Relaxed crystal structures

NaFePO4 (Cmcm), relaxed in r2SCAN+U:
{"group": "Cmcm", "cell": {"a": 5.414, "b": 8.412, "c": 6.82}, "sites": [["Na", "4c", 0, 0.3145, 0.25], ["Fe", "4a", 0, 0, 0], ["P", "4c", 0, 0.6628, 0.25], ["O", "8f", 0, 0.2315, 0.5674], ["O", "8g", 0.234, 0.5557, 0.25]]}

Na3Fe5O9 (P1), relaxed in r2SCAN+U:
{"group": "P1", "cell": {"a": 7.516, "b": 6.968, "c": 5.063, "alpha": 67.78, "beta": 90.36, "gamma": 104.36}, "sites": [["Na", "1a", 0.16, 0.384, 0.331], ["Na", "1a", 0.5141, 0.1371, 0.4623], ["Na", "1a", 0.5412, 0.8212, 0.1092], ["Fe", "1a", 0.8607, 0.9113, 0.5638], ["Fe", "1a", 0.1756, 0.0316, 1.0024], ["Fe", "1a", 0.8501, 0.2579, 0.8869], ["Fe", "1a", 0.1918, 0.704, 0.6685], ["Fe", "1a", 0.5126, 0.4728, 0.793], ["O", "1a", 0.9905, 0.1087, 0.1848], ["O", "1a", 0.0588, 0.8532, 0.8049], ["O", "1a", 0.7528, 0.059, 0.7227], ["O", "1a", 0.3019, 0.8989, 0.3025], ["O", "1a", 0.3408, 0.2566, 0.7106], ["O", "1a", 0.6754, 0.7067, 0.5125], ["O", "1a", 0.0208, 0.4844, 0.6266], ["O", "1a", 0.6619, 0.3243, 0.0333], ["O", "1a", 0.3578, 0.6003, 0.927]]}

NaFeO2 (C2/c), relaxed in r2SCAN+U:
{"group": "C2/c", "cell": {"a": 9.472, "b": 5.319, "c": 9.739, "beta": 113.72}, "sites": [["Na", "8f", 0.0774, 0.1174, 0.4154], ["Fe", "8f", 0.1841, 0.3708, 0.8053], ["O", "4c", 0.25, 0.25, 0], ["O", "4e", 0, 0.4475, 0.25], ["O", "8f", 0.1561, 0.0946, 0.6779]]}

NaFeO2 (Cc), relaxed in r2SCAN+U:
{"group": "Cc", "cell": {"a": 9.123, "b": 5.418, "c": 9.151, "beta": 108.74}, "sites": [["Na", "4a", 0.879, 0.7915, 0.933], ["Na", "4a", 0.755, 0.7889, 0.566], ["Fe", "4a", 0.9995, 0.2972, 0.8071], ["Fe", "4a", 0.1267, 0.8099, 0.6854], ["O", "4a", 0.9733, 0.198, -0.0075], ["O", "4a", 0.1566, 0.1386, 0.7521], ["O", "4a", 0.8119, 0.2095, 0.6566], ["O", "4a", 0.0567, 0.6319, 0.8264]]}

NaFeO2 (C2), relaxed in r2SCAN+U:
{"group": "C2", "cell": {"a": 9.359, "b": 5.341, "c": 9.198, "beta": 107.06}, "sites": [["Na", "4c", 0.8487, 0.61, 0.9374], ["Na", "4c", 0.7844, 0.5616, 0.5966], ["Fe", "4c", 0.9938, 0.0833, 0.8086], ["Fe", "4c", 0.1255, 0.5963, 0.6953], ["O", "2a", 0, 0.961, 0], ["O", "2b", 0, 0.571, 0.5], ["O", "4c", 0.1543, 0.929, 0.7612], ["O", "4c", 0.8089, 0.9862, 0.6741], ["O", "4c", 0.0322, 0.4293, 0.8233]]}
